Relaxed surfaces of PrSn2 (Cmmm)

Miller indices refer to the conventional cell with roughly a = 4.5 Å, b = 36.0 Å, c = 4.4 Å. A slab's termination, or an adsorbate's site, needn't be the most stable one. Unless it was free, the lattice is the bulk crystal's, which may come from another functional.

A (010) slab (8 Pr and 16 Sn atoms), relaxed in r2SCAN with the first 14 atoms held:
24
Lattice="4.4205 0 0 0 9.0518 0 0 0 33.1872" pbc="T T F"
Sn 0 2.263 12.362
Sn 0 6.789 12.362
Sn 2.21 2.263 14.262
Sn 2.21 6.789 14.262
Pr 0 0 15.012
Pr 0 4.526 15.012
Sn 2.21 0 17.454
Sn 0 2.263 17.454
Sn 2.21 4.526 17.454
Sn 0 6.789 17.454
Pr 0 0 19.895
Pr 0 4.526 19.895
Sn 2.21 2.263 20.645
Sn 2.21 6.789 20.645
Sn 0 9.051 8.06
Sn 0 2.422 9.531
Sn 0 6.626 9.531
Pr 2.21 0.002 11.137
Pr 2.21 4.523 11.125
Sn 0 6.786 22.469
Sn 0 2.259 22.73
Pr 2.21 4.617 23.543
Pr 2.21 8.95 23.553
Sn 0 6.791 25.252

A (010) slab (4 Pr and 8 Sn atoms), relaxed in r2SCAN with the first 6 atoms held:
12
Lattice="4.4205 0 0 0 4.5259 0 0 0 31.4672" pbc="T T F"
Sn 2.21 0 12.542
Pr 0 2.263 13.292
Sn 0 0 15.734
Sn 2.21 2.263 15.734
Pr 0 2.263 18.175
Sn 2.21 0 18.925
Sn 0 0 7.818
Pr 2.21 2.263 9.406
Sn 0 0 10.628
Sn 0 0 20.839
Pr 2.21 2.263 22.061
Sn 0 0 23.649

A (170) slab (16 Pr and 32 Sn atoms), relaxed in r2SCAN with the first 17 atoms held:
48
Lattice="4.4205 0 0 0 23.699 0 0 0 29.0995" pbc="T T F"
Sn 2.21 8.424 12.416
Sn 0 14.991 12.6
Sn 2.21 4.538 12.867
Sn 0 17.783 13.133
Sn 2.21 0.651 13.317
Pr 2.21 20.379 13.843
Pr 0 2.722 14.499
Sn 0 6.05 14.55
Sn 0 12.863 14.513
Pr 0 9.379 14.601
Sn 0 22.937 14.587
Pr 2.21 15.42 15.257
Sn 2.21 11.449 15.783
Sn 0 18.016 15.966
Sn 2.21 7.563 16.233
Sn 0 20.808 16.5
Sn 2.21 3.676 16.683
Sn 0 0.189 7.539
Sn 0 7.181 7.563
Pr 0 3.534 8.054
Sn 2.21 5.782 8.731
Sn 2.21 22.325 8.83
Pr 2.21 9.283 8.888
Sn 0 11.822 9.064
Sn 2.21 1.562 9.462
Sn 0 14.591 9.774
Pr 2.21 16.912 10.89
Sn 0 19.709 11.012
Sn 0 2.944 11.214
Pr 0 6.348 11.181
Sn 0 9.968 11.249
Pr 0 23.219 11.175
Pr 2.21 12.467 11.862
Pr 2.21 23.346 17.253
Sn 0 2.158 17.858
Pr 0 5.743 17.877
Sn 0 9.182 17.928
Pr 0 12.581 17.932
Pr 2.21 19.003 18.232
Sn 0 16.55 18.64
Sn 2.21 14.848 18.689
Sn 0 21.281 19.325
Sn 2.21 10.568 19.528
Sn 0 0.336 20.06
Pr 2.21 2.889 20.209
Sn 2.21 6.379 20.264
Pr 0 8.625 20.967
Sn 0 5.027 21.51

A (061) slab (24 Pr and 48 Sn atoms), relaxed in r2SCAN with the first 30 atoms held:
72
Lattice="9.0518 0 0 2.2629 22.0587 0 0 0 26.4626" pbc="T T F"
Sn 4.526 21.635 11.312
Sn 9.052 21.635 11.312
Sn 2.263 3.456 11.465
Sn 6.789 3.456 11.465
Sn 2.263 7.335 11.618
Sn 6.789 7.335 11.618
Sn 4.526 18.788 11.936
Sn 9.052 18.788 11.936
Sn 2.263 12.469 12.714
Sn 6.789 12.469 12.714
Pr 4.526 5.407 12.933
Pr 9.052 5.407 12.933
Pr 2.263 16.336 12.858
Pr 6.789 16.336 12.858
Sn 4.526 2.127 13.231
Sn 9.052 2.127 13.231
Pr 2.263 20.906 13.53
Pr 6.789 20.906 13.53
Pr 4.526 9.976 13.605
Pr 9.052 9.976 13.605
Sn 4.526 13.844 13.748
Sn 9.052 13.844 13.748
Sn 2.263 7.525 14.526
Sn 6.789 7.525 14.526
Sn 4.526 18.978 14.845
Sn 9.052 18.978 14.845
Sn 2.263 0.798 14.998
Sn 6.789 0.798 14.998
Sn 2.263 4.678 15.15
Sn 6.789 4.678 15.15
Sn 6.797 6.392 8.046
Sn 6.79 3.489 8.211
Sn 6.786 10.952 8.504
Sn 9.047 21.512 8.469
Sn 4.532 21.635 8.456
Sn 6.798 15.221 9.408
Pr 4.638 8.449 9.515
Pr 8.933 8.461 9.523
Sn 4.566 5.047 9.608
Sn 9.015 5.048 9.616
Sn 2.252 15.085 9.601
Sn 9.089 16.859 9.622
Pr 6.765 19.441 9.579
Pr 2.289 19.457 9.577
Sn 4.493 16.832 9.662
Pr 4.512 1.601 9.898
Pr 9.066 1.601 9.891
Pr 8.926 12.932 10.323
Pr 4.65 12.958 10.329
Sn 2.265 10.285 10.768
Sn 6.776 10.177 11.18
Sn 4.539 16.136 15.283
Sn 9.05 16.028 15.694
Pr 2.389 13.381 16.14
Pr 6.665 13.355 16.134
Pr 4.539 2.653 16.564
Pr 9.038 2.653 16.572
Sn 2.226 9.453 16.841
Sn 6.822 9.48 16.8
Sn 2.3 21.265 16.846
Pr 4.55 6.871 16.884
Pr 9.026 6.855 16.886
Sn 9.062 11.228 16.862
Pr 2.381 17.851 16.94
Pr 6.677 17.864 16.947
Sn 6.748 21.266 16.855
Sn 4.517 11.092 17.055
Sn 6.783 4.678 18.007
Sn 2.268 4.8 17.994
Sn 4.529 15.36 17.958
Sn 2.262 0.765 18.251
Sn 4.517 19.921 18.417

A (151) slab (16 Pr and 32 Sn atoms), relaxed in r2SCAN with the first 24 atoms held:
48
Lattice="6.3265 0 0 -1.7679 19.3189 0 0 0 25.8197" pbc="T T F"
Sn 3.238 3.352 10.665
Pr 4.857 0.287 11.024
Sn 1.619 8.179 11.098
Pr 0.075 4.634 11.241
Sn 1.693 0.971 11.331
Sn 1.544 16.731 11.467
Sn 4.708 16.731 11.467
Sn 3.163 13.171 11.604
Pr 4.782 9.508 11.694
Sn 3.238 5.963 11.837
Pr 0 13.856 11.911
Sn 1.619 10.791 12.269
Sn 0.149 2.058 13.551
Pr 0 18.311 13.909
Sn 4.857 6.885 13.983
Pr 3.312 3.34 14.126
Sn 3.163 18.996 14.216
Sn 1.619 15.437 14.353
Sn 4.782 15.437 14.353
Sn 0.075 11.877 14.489
Pr 1.693 8.214 14.579
Sn 0.149 4.669 14.722
Pr 3.238 12.562 14.796
Sn 4.857 9.496 15.154
Sn 0.244 4.944 7.738
Sn 4.285 9.389 8.225
Pr 1.613 1.826 8.257
Sn 4.782 2.778 8.318
Sn -1.656 18.164 8.441
Sn 1.554 18.216 8.389
Pr 3.307 6.173 8.61
Sn 0.158 7.652 8.598
Sn 0.017 15.691 8.863
Pr 1.472 10.747 9.047
Pr 3.16 15.192 9.101
Sn 4.723 12.086 9.19
Sn 3.371 0.762 16.63
Pr 3.167 16.975 16.718
Pr 0.296 2.101 16.772
Sn -0.017 16.476 16.957
Sn 1.61 5.196 17.221
Pr 4.788 6.675 17.21
Sn 1.656 14.003 17.379
Sn 4.773 13.952 17.431
Sn 3.312 10.071 17.502
Sn 3.809 3.459 17.595
Pr 0.155 11.023 17.563
Sn 1.524 7.905 18.082
